Relaxed point defects in SrPbS2 (I41/amd)

Each is one defect in a periodic cell, named by the atoms that it adds and removes. Nearby atoms may have rearranged, and its site needn't be the most stable one. Unless it was free, the lattice is the bulk crystal's, which may come from another functional.

One S vacancy (Pb16S31Sr16), relaxed in r2SCAN+rVV10:
63
Lattice="-11.9509 0 0 0 -11.9509 0 17.9263 17.9263 11.9878" pbc="T T T"
Pb -8.954 -8.973 0.005
S -5.975 -8.966 0.018
Pb -2.997 -8.973 0.005
Sr -5.975 -5.975 0.019
Pb -8.954 -2.978 0.005
S -5.975 -2.985 0.018
Pb -2.997 -2.978 0.005
Sr -5.975 0 0.009
S 0 -8.988 0.05
S 0 -2.963 0.05
S -5.975 -5.975 3.012
Pb -2.997 -5.975 2.996
S 0 -5.975 2.987
Pb 2.997 -5.975 2.996
Sr 0 -3.052 3.01
Sr -5.975 -2.973 3.003
S -2.976 -2.992 3.013
S 2.976 -2.992 3.013
S -5.975 0 2.995
Sr -5.975 2.973 3.003
S -2.976 2.992 3.013
S 2.976 2.992 3.013
Sr 0 3.052 3.01
Pb -2.908 0 3.058
Pb 2.908 0 3.058
Pb 0 0 5.686
S 0 -2.979 5.971
S -2.977 0 5.973
S 2.977 0 5.973
Pb 5.975 0 5.962
S 0 2.979 5.971
Sr 2.982 2.99 5.999
S 5.975 2.986 5.999
Sr 8.969 2.99 5.999
Pb 0 5.975 6.038
S 2.988 5.975 6.006
Pb 5.975 5.975 5.993
S 8.963 5.975 6.006
Sr 2.982 8.961 5.999
S 5.975 8.965 5.999
Sr 8.969 8.961 5.999
Pb 11.951 2.933 8.987
S 2.992 2.984 8.984
Pb 5.975 2.974 8.981
S 8.959 2.984 8.984
Sr 2.976 5.975 8.993
S 5.975 5.975 9.006
Sr 8.975 5.975 8.993
S 11.951 5.975 9
S 2.992 8.967 8.984
Pb 5.975 8.976 8.981
S 8.959 8.967 8.984
Pb 11.951 9.018 8.987
Sr 2.961 11.951 8.983
S 5.975 11.951 8.998
Sr 8.989 11.951 8.983
S 11.951 11.951 9.062
Sr 5.975 5.975 11.926
S 8.949 5.975 11.973
S 14.953 5.975 11.973
Sr 5.975 11.951 11.976
S 8.957 11.951 11.985
S 14.945 11.951 11.985
